Relaxed structures from a DFT study of the hcp Ru(0001) / about 10 Å of melt-quenched TaN / fcc Cu(111) junction

They can include metastable forms and reference structures, such as a clean host or a free molecule. Learned potentials proposed many of the starting structures, and made any amorphous part.

One of the parted halves (N32Ru60Ta32), relaxed in r2SCAN with the first 24 atoms held:
124
Lattice="9.2423 0 0 -4.6212 8.0041 0 0 0 43" pbc="T T F"
Ru 3.081 0 6.5
Ru 7.702 0 6.5
Ru 0.77 1.334 6.5
Ru 5.391 1.334 6.5
Ru -1.54 2.668 6.5
Ru 3.081 2.668 6.5
Ru 0.77 4.002 6.5
Ru 5.391 4.002 6.5
Ru -1.54 5.336 6.5
Ru 3.081 5.336 6.5
Ru -3.851 6.67 6.5
Ru 0.77 6.67 6.5
Ru 0 0 8.647
Ru 4.621 0 8.647
Ru 2.311 1.334 8.647
Ru 6.932 1.334 8.647
Ru 0 2.668 8.647
Ru 4.621 2.668 8.647
Ru -2.311 4.002 8.647
Ru 2.311 4.002 8.647
Ru 0 5.336 8.647
Ru 4.621 5.336 8.647
Ru -2.311 6.67 8.647
Ru 2.311 6.67 8.647
Ru 3.078 0.012 10.812
Ru 7.696 0.012 10.787
Ru 0.775 1.327 10.765
Ru 5.391 1.339 10.815
Ru 3.09 2.651 10.786
Ru 7.691 2.674 10.79
Ru 0.751 4 10.776
Ru 5.401 3.985 10.79
Ru -1.554 5.337 10.804
Ru 3.081 5.341 10.76
Ru -3.85 6.671 10.799
Ru 0.765 6.683 10.779
Ru 2.306 3.983 12.813
Ru -0.028 2.636 12.91
Ru 4.625 5.313 12.892
Ru -0.024 5.375 12.918
Ru -2.313 6.698 12.947
Ru 2.316 6.687 12.887
Ru 4.6 7.992 12.903
Ru 4.606 0.012 12.961
Ru 2.323 1.333 13.007
Ru 6.936 1.332 12.996
Ru 4.61 2.657 12.985
Ru 6.922 4.004 12.979
Ru 0.767 3.99 14.894
Ru 3.062 5.342 14.9
Ru 0.743 1.292 15.012
Ru 5.41 1.385 15.124
Ru 5.403 4.013 15.129
Ru -1.615 5.379 15.121
Ru 5.349 6.594 15.074
Ru 0.817 6.69 15.082
Ru 3.059 2.724 15.193
Ru -1.481 2.754 15.161
Ru 3.074 7.965 15.18
Ru 3.026 0.166 15.436
N -0.655 6.747 16.415
N 2.04 4.136 16.469
N -0.682 3.062 17.219
Ta 0.071 5.015 17.246
Ta 7.304 1.354 17.441
Ta 1.354 2.299 17.387
Ta 3.003 5.858 17.351
Ta -4.023 7.697 17.361
Ta 4.517 2.34 17.486
Ta 5.961 4.948 17.629
N 5.363 0.63 18.174
Ta -1.264 7.581 18.246
N 6.235 3.077 18.514
N 3.926 4.395 18.585
N -1.494 5.504 18.627
N 1.361 5.87 18.62
N 3.425 7.568 18.6
Ta -1.068 3.505 19.322
N 1.099 2.46 19.41
N -3.089 7.635 19.523
Ta 1.477 7.648 19.667
Ta -0.216 0.928 19.875
Ta 4.471 6.129 19.894
Ta 1.733 4.342 19.952
Ta 4.987 3.392 20.291
N -0.52 7.565 20.328
Ta -2.065 6.098 20.62
Ta 2.705 1.151 20.708
N 6.878 3.958 20.998
N 7.154 0.876 21.077
N 0.17 4.327 21.129
N 2.522 6.032 21.122
N 2.96 3.205 21.25
N 0.737 1.082 21.855
N 5.284 6.192 21.923
Ta -1.072 2.584 21.966
Ta 5.404 1.208 22.335
Ta 3.568 7.525 22.315
Ta 3.67 4.735 22.448
Ta 0.617 5.978 22.566
N -1.43 6.175 22.59
N 3.338 0.956 22.811
Ta 6.468 4.614 23.024
Ta 1.836 2.564 23.095
Ta -2.895 7.624 23.19
N 6.646 2.482 23.365
N -0.077 2.875 23.683
N 1.866 4.629 23.674
N 4.851 4.521 24.235
N 4.381 7.472 24.334
Ta 4.319 0.249 24.675
N 0.299 6.339 24.674
Ta 8.249 1.369 24.779
Ta 2.327 6.709 24.789
Ta 0.091 4.232 25.068
Ta 5.79 2.737 25.152
Ta 3.197 3.933 25.19
N -2.046 4.58 25.237
N -2.26 7.655 25.261
N 6.411 0.624 25.399
Ta 5.707 5.999 25.4
Ta 1.875 1.547 25.831
N 3.883 2.092 25.867
N 0.109 2.289 26.183

One of the parted halves (Cu65), relaxed in r2SCAN with the first 26 atoms held:
65
Lattice="9.2423 0 0 -4.6212 8.0041 0 0 0 43" pbc="T T F"
Cu 6.24 0.233 33.785
Cu 3.752 0.848 33.785
Cu 1.263 1.464 33.785
Cu 8.017 2.08 33.785
Cu 5.529 2.696 33.785
Cu 3.041 3.311 33.785
Cu 0.552 3.927 33.785
Cu -1.936 4.543 33.785
Cu 4.818 5.158 33.785
Cu 2.33 5.774 33.785
Cu -0.159 6.39 33.785
Cu -2.647 7.005 33.785
Cu 4.107 7.621 33.785
Cu 2.33 0.438 35.829
Cu -0.159 1.054 35.829
Cu 6.595 1.669 35.829
Cu 4.107 2.285 35.829
Cu 1.619 2.901 35.829
Cu -0.87 3.516 35.829
Cu 5.884 4.132 35.829
Cu 3.396 4.748 35.829
Cu 0.908 5.364 35.829
Cu -1.58 5.979 35.829
Cu 5.173 6.595 35.829
Cu 2.685 7.211 35.829
Cu 0.197 7.826 35.829
Cu 6.243 0.226 27.697
Cu 3.755 0.842 27.697
Cu 1.266 1.458 27.696
Cu 8.02 2.073 27.697
Cu 5.532 2.689 27.696
Cu 3.044 3.305 27.696
Cu 0.555 3.92 27.697
Cu -1.933 4.536 27.697
Cu 4.821 5.152 27.697
Cu 2.333 5.767 27.697
Cu -0.156 6.383 27.697
Cu -2.644 6.999 27.697
Cu 4.11 7.614 27.697
Cu 2.332 0.432 29.713
Cu -0.156 1.047 29.713
Cu 6.598 1.663 29.713
Cu 4.109 2.279 29.713
Cu 1.621 2.894 29.713
Cu -0.867 3.51 29.713
Cu 5.887 4.126 29.713
Cu 3.399 4.741 29.713
Cu 0.91 5.357 29.713
Cu -1.578 5.973 29.713
Cu 5.176 6.589 29.713
Cu 2.688 7.204 29.714
Cu 0.199 7.82 29.713
Cu 0.909 0.024 31.75
Cu 7.663 0.64 31.75
Cu 5.175 1.256 31.75
Cu 2.686 1.872 31.75
Cu 0.198 2.487 31.75
Cu 4.464 3.719 31.75
Cu -0.513 4.95 31.75
Cu -3.001 5.566 31.75
Cu -1.224 7.413 31.75
Cu 6.952 3.103 31.75
Cu 1.975 4.334 31.75
Cu 3.753 6.181 31.75
Cu 1.264 6.797 31.75
